Relaxed structures: Pnnm FeSe2(001) on Cmcm Ta3N5(001)

3 cells of FeSe2(001) on 4 of Ta3N5(001), with [010] along [1-10]; the film is strained by +1.3% and −4.7% in the plane and +0.4% along its normal. The learned potential PET-MAD placed the film on the substrate, for up to three pairs of terminations. DFT then relaxed up to 6 Å on each side of the interface, with the rest of the substrate held and the rest of the film rigid, and the same atoms of each slab alone.

The interface (39 Fe, 100 N, 78 Se and 60 Ta atoms), relaxed in r2SCAN+rVV10:
277
Lattice="-1.937 5.1202 0 -13.5591 -5.1202 0 0 0 61.44" pbc="T T F"
N -11.625 -3.101 6.693
N -9.688 2.02 6.693
N -5.814 2.02 6.693
N -1.94 2.02 6.693
Ta -13.562 -3.659 6.958
Ta -11.625 1.461 6.958
Ta -7.751 1.461 6.958
Ta -3.877 1.461 6.958
N -11.624 -0.303 7.415
N -7.75 -0.303 7.415
N -3.876 -0.303 7.415
N -1.939 4.817 7.415
Ta -11.623 -1.88 8.518
Ta -7.749 -1.88 8.518
Ta -5.812 3.241 8.518
Ta -1.938 3.241 8.518
N -13.56 -2.613 8.628
N -9.686 -2.613 8.628
N -7.749 2.507 8.628
N -3.875 2.507 8.628
N -11.621 -0.463 10.026
N -7.747 -0.463 10.026
N -3.873 -0.463 10.026
N -1.935 4.658 10.026
N -11.623 -3.133 10.429
N -9.686 1.987 10.429
N -5.812 1.987 10.429
N -1.938 1.987 10.429
Ta -13.557 -3.74 10.627
Ta -11.62 1.381 10.627
Ta -7.745 1.38 10.627
Ta -3.872 1.381 10.627
Ta -11.622 -1.369 11.84
Ta -7.748 -1.369 11.84
Ta -3.874 -1.369 11.84
Ta -1.937 3.752 11.84
N -13.559 -1.963 11.98
N -9.685 -1.963 11.98
N -5.811 -1.963 11.98
N -3.874 3.158 11.98
N -13.559 -4.639 12.447
N -11.622 0.482 12.447
N -7.748 0.482 12.447
N -3.874 0.482 12.447
Ta -13.559 -3.104 13.791
Ta -9.685 -3.104 13.791
N -11.622 -2.426 13.791
N -7.748 -2.426 13.791
Ta -7.748 2.016 13.791
Ta -3.874 2.016 13.791
N -5.811 2.694 13.791
N -1.937 2.694 13.791
N -13.559 -4.639 15.135
N -11.622 0.482 15.135
N -7.748 0.482 15.135
N -3.874 0.482 15.135
N -13.559 -1.963 15.603
N -9.685 -1.963 15.603
N -5.811 -1.963 15.603
N -3.874 3.158 15.603
Ta -11.622 -1.369 15.742
Ta -7.748 -1.369 15.742
Ta -3.874 -1.369 15.742
Ta -1.937 3.752 15.742
Ta -13.559 -3.752 16.976
Ta -11.622 1.368 16.976
Ta -7.748 1.368 16.976
Ta -3.874 1.368 16.976
N -11.622 -3.158 17.116
N -9.685 1.963 17.116
N -5.811 1.963 17.116
N -1.937 1.963 17.116
N -11.622 -0.482 17.583
N -7.748 -0.482 17.583
N -3.874 -0.482 17.583
N -1.937 4.639 17.583
N -13.559 -2.694 18.927
N -9.685 -2.694 18.927
Ta -11.622 -2.016 18.927
Ta -7.748 -2.016 18.927
N -7.748 2.426 18.927
N -3.874 2.426 18.927
Ta -5.811 3.104 18.927
Ta -1.937 3.104 18.927
N -11.622 -0.482 20.271
N -7.748 -0.482 20.271
N -3.874 -0.482 20.271
N -1.937 4.639 20.271
N -11.622 -3.158 20.739
N -9.685 1.963 20.739
N -5.811 1.963 20.739
N -1.937 1.963 20.739
Ta -13.559 -3.752 20.879
Ta -11.622 1.368 20.879
Ta -7.748 1.368 20.879
Ta -3.874 1.368 20.879
Ta -11.622 -1.369 22.112
Ta -7.748 -1.369 22.112
Ta -3.874 -1.369 22.112
Ta -1.937 3.752 22.112
N -13.559 -1.963 22.252
N -9.685 -1.963 22.252
N -5.811 -1.963 22.252
N -3.874 3.158 22.252
N -13.559 -4.639 22.719
N -11.622 0.482 22.719
N -7.748 0.482 22.719
N -3.874 0.482 22.719
Ta -13.559 -3.104 24.063
Ta -9.685 -3.104 24.063
N -11.622 -2.426 24.063
N -7.748 -2.426 24.063
Ta -7.748 2.016 24.063
Ta -3.874 2.016 24.063
N -5.811 2.694 24.063
N -1.937 2.694 24.063
N -13.559 -4.639 25.407
N -11.622 0.482 25.407
N -7.748 0.482 25.407
N -3.874 0.482 25.407
N -13.559 -1.963 25.875
N -9.685 -1.963 25.875
N -5.811 -1.963 25.875
N -3.874 3.158 25.875
Ta -11.622 -1.369 26.015
Ta -7.748 -1.369 26.015
Ta -3.874 -1.369 26.015
Ta -1.937 3.752 26.015
Ta -13.579 -3.703 27.216
Ta -11.606 1.384 27.239
Ta -7.736 1.373 27.227
Ta -3.878 1.391 27.216
N -11.637 -3.16 27.425
N -9.656 1.958 27.418
N -5.795 1.984 27.399
N -1.963 1.993 27.392
N -11.641 -0.462 27.839
N -7.707 -0.481 27.834
N -3.882 -0.476 27.84
N -2.002 4.667 27.819
N -13.662 -2.571 29.209
N -9.644 -2.618 29.194
Ta -11.614 -1.957 29.291
Ta -7.719 -1.908 29.32
N -3.87 2.406 29.311
N -7.665 2.466 29.288
Ta -5.755 3.255 29.258
Ta -1.996 3.302 29.263
N -3.653 -0.397 30.448
N -7.675 -0.391 30.503
N -2.047 4.785 30.46
N -11.573 -0.511 30.614
N -11.652 -3.319 30.804
Ta -13.59 -3.682 30.895
Ta -11.636 1.303 30.875
Ta -7.74 1.398 30.971
N -9.673 1.825 31.034
Ta -3.764 1.345 31.066
N -5.733 1.872 31.408
N -1.958 2.147 31.424
Se -5.727 -1.885 33.195
Se -8.787 -1.537 33.278
Se -1.232 -0.374 33.313
Fe -5.934 1.723 33.277
Fe -1.534 3.171 33.326
Se -10.117 -3.609 33.434
Se -4.256 0.123 33.399
Se -13.365 -3.449 33.458
Fe -10.426 -0.036 33.506
Fe -11.762 -3.518 35.115
Fe -7.224 -1.765 35.061
Se -11.498 -1.232 35.127
Se -13.972 -0.69 35.067
Fe -2.718 -0.117 35.145
Se -6.953 0.505 35.068
Se -2.472 2.141 35.124
Se -4.941 2.755 35.132
Se -9.393 1.093 35.15
Se -10.219 -3.675 36.903
Se -13.286 -3.342 36.905
Se -5.702 -1.961 36.885
Se -8.754 -1.607 36.883
Se -1.183 -0.283 36.899
Fe -10.462 -0.085 36.907
Se -4.252 0.086 36.916
Fe -5.949 1.614 36.904
Fe -1.425 3.308 36.886
Fe -11.752 -3.508 38.69
Fe -7.232 -1.801 38.69
Se -11.506 -1.239 38.689
Se -13.941 -0.659 38.691
Fe -2.712 -0.095 38.69
Se -6.986 0.468 38.689
Se -9.422 1.048 38.691
Se -2.466 2.174 38.689
Se -4.902 2.755 38.691
Se -10.215 -3.679 40.482
Se -13.292 -3.339 40.481
Se -5.695 -1.972 40.482
Se -8.772 -1.633 40.481
Se -1.176 -0.265 40.482
Fe -10.465 -0.096 40.484
Se -4.253 0.074 40.481
Fe -5.945 1.611 40.484
Fe -1.426 3.317 40.484
Fe -11.752 -3.508 42.275
Fe -7.232 -1.801 42.275
Se -11.506 -1.239 42.274
Se -13.941 -0.659 42.276
Fe -2.712 -0.095 42.275
Se -6.986 0.468 42.274
Se -9.422 1.048 42.276
Se -2.466 2.174 42.274
Se -4.902 2.755 42.276
Se -10.215 -3.679 44.067
Se -13.292 -3.339 44.067
Se -5.695 -1.972 44.067
Se -8.772 -1.633 44.067
Se -1.176 -0.265 44.067
Fe -10.465 -0.096 44.069
Se -4.253 0.074 44.067
Fe -5.945 1.611 44.069
Fe -1.426 3.317 44.069
Fe -11.752 -3.508 45.861
Fe -7.232 -1.801 45.861
Se -11.506 -1.239 45.86
Se -13.941 -0.659 45.861
Fe -2.712 -0.095 45.861
Se -6.986 0.468 45.86
Se -9.422 1.048 45.861
Se -2.466 2.174 45.86
Se -4.902 2.755 45.861
Se -10.215 -3.679 47.652
Se -13.292 -3.339 47.652
Se -5.695 -1.972 47.652
Se -8.772 -1.633 47.652
Se -1.176 -0.265 47.652
Fe -10.465 -0.096 47.654
Se -4.253 0.074 47.652
Fe -5.945 1.611 47.654
Fe -1.426 3.317 47.654
Fe -11.752 -3.508 49.446
Fe -7.232 -1.801 49.446
Se -11.506 -1.239 49.445
Se -13.941 -0.659 49.447
Fe -2.712 -0.095 49.446
Se -6.986 0.468 49.445
Se -9.422 1.048 49.447
Se -2.466 2.174 49.445
Se -4.902 2.755 49.447
Se -10.224 -3.68 51.244
Se -13.286 -3.34 51.241
Se -5.705 -1.973 51.244
Se -8.766 -1.633 51.241
Se -1.185 -0.267 51.244
Fe -10.464 -0.097 51.23
Se -4.247 0.074 51.241
Fe -5.944 1.61 51.23
Fe -1.424 3.316 51.23
Fe -11.753 -3.511 53.048
Fe -7.233 -1.804 53.048
Se -11.512 -1.274 52.976
Se -13.936 -0.629 52.981
Fe -2.713 -0.097 53.048
Se -6.992 0.433 52.976
Se -9.417 1.078 52.981
Se -2.472 2.139 52.976
Se -4.897 2.784 52.981
Fe -10.466 -0.1 54.55
Fe -5.947 1.607 54.55
Fe -1.427 3.314 54.55
Se -10.164 -3.704 54.853
Se -13.344 -3.312 54.856
Se -5.644 -1.997 54.853
Se -8.825 -1.605 54.856
Se -1.124 -0.291 54.853
Se -4.305 0.101 54.856

The strained slab of Pnnm FeSe2(001) alone (39 Fe and 78 Se atoms), relaxed in r2SCAN+rVV10:
117
Lattice="-1.937 5.1202 0 -13.5591 -5.1202 0 0 0 35.84" pbc="T T F"
Se -10.193 -3.704 7.079
Se -13.348 -3.324 7.079
Se -5.673 -1.997 7.079
Se -8.828 -1.617 7.079
Se -1.153 -0.29 7.079
Se -4.308 0.09 7.079
Fe -10.479 -0.1 7.429
Fe -5.959 1.606 7.429
Fe -1.44 3.313 7.429
Fe -11.77 -3.514 8.921
Fe -7.25 -1.807 8.921
Fe -2.731 -0.101 8.921
Se -11.507 -1.269 9.008
Se -13.97 -0.639 9.008
Se -6.988 0.438 9.008
Se -9.45 1.068 9.008
Se -2.468 2.145 9.008
Se -4.931 2.774 9.008
Se -10.241 -3.688 10.74
Se -13.3 -3.342 10.74
Se -5.721 -1.981 10.74
Se -8.78 -1.635 10.74
Se -1.201 -0.274 10.74
Se -4.26 0.072 10.74
Fe -10.479 -0.101 10.773
Fe -5.96 1.606 10.773
Fe -1.44 3.312 10.773
Fe -11.769 -3.513 12.543
Fe -7.249 -1.807 12.543
Se -11.523 -1.244 12.542
Se -13.958 -0.664 12.544
Fe -2.729 -0.1 12.543
Se -7.003 0.462 12.542
Se -9.438 1.043 12.544
Se -2.483 2.169 12.542
Se -4.919 2.749 12.544
Se -10.232 -3.684 14.334
Se -13.309 -3.345 14.334
Se -5.712 -1.977 14.334
Se -8.789 -1.638 14.334
Se -1.193 -0.271 14.334
Fe -10.482 -0.101 14.336
Se -4.27 0.069 14.334
Fe -5.962 1.605 14.336
Fe -1.442 3.312 14.336
Fe -11.769 -3.513 16.128
Fe -7.249 -1.807 16.128
Se -11.523 -1.244 16.127
Se -13.958 -0.664 16.129
Fe -2.729 -0.1 16.128
Se -7.003 0.462 16.127
Se -9.438 1.043 16.129
Se -2.483 2.169 16.127
Se -4.919 2.749 16.129
Se -10.232 -3.684 17.919
Se -13.309 -3.345 17.919
Se -5.712 -1.977 17.919
Se -8.789 -1.638 17.919
Se -1.193 -0.271 17.919
Fe -10.482 -0.101 17.922
Se -4.27 0.069 17.919
Fe -5.962 1.605 17.922
Fe -1.442 3.312 17.922
Fe -11.769 -3.513 19.713
Fe -7.249 -1.807 19.713
Se -11.523 -1.244 19.712
Se -13.958 -0.664 19.714
Fe -2.729 -0.1 19.713
Se -7.003 0.462 19.712
Se -9.438 1.043 19.714
Se -2.483 2.169 19.712
Se -4.919 2.749 19.714
Se -10.232 -3.684 21.505
Se -13.309 -3.345 21.504
Se -5.712 -1.977 21.505
Se -8.789 -1.638 21.504
Se -1.193 -0.271 21.505
Fe -10.482 -0.101 21.507
Se -4.27 0.069 21.504
Fe -5.962 1.605 21.507
Fe -1.442 3.312 21.507
Fe -11.769 -3.513 23.298
Fe -7.249 -1.807 23.298
Se -11.523 -1.244 23.297
Se -13.958 -0.664 23.299
Fe -2.729 -0.1 23.298
Se -7.003 0.462 23.297
Se -9.438 1.043 23.299
Se -2.483 2.169 23.297
Se -4.919 2.749 23.299
Se -10.241 -3.685 25.096
Se -13.303 -3.345 25.093
Se -5.721 -1.979 25.096
Se -8.783 -1.638 25.093
Se -1.202 -0.272 25.096
Fe -10.481 -0.102 25.082
Se -4.263 0.068 25.093
Fe -5.961 1.604 25.082
Fe -1.441 3.311 25.082
Se -11.529 -1.279 26.828
Se -13.953 -0.634 26.833
Se -7.009 0.427 26.828
Se -9.434 1.072 26.833
Se -2.489 2.134 26.828
Se -4.914 2.779 26.833
Fe -11.77 -3.516 26.901
Fe -7.25 -1.809 26.901
Fe -2.73 -0.103 26.901
Fe -10.483 -0.105 28.402
Fe -5.964 1.602 28.402
Fe -1.444 3.308 28.402
Se -10.181 -3.709 28.706
Se -13.361 -3.318 28.708
Se -5.661 -2.003 28.706
Se -8.842 -1.611 28.708
Se -1.141 -0.296 28.706
Se -4.322 0.096 28.708
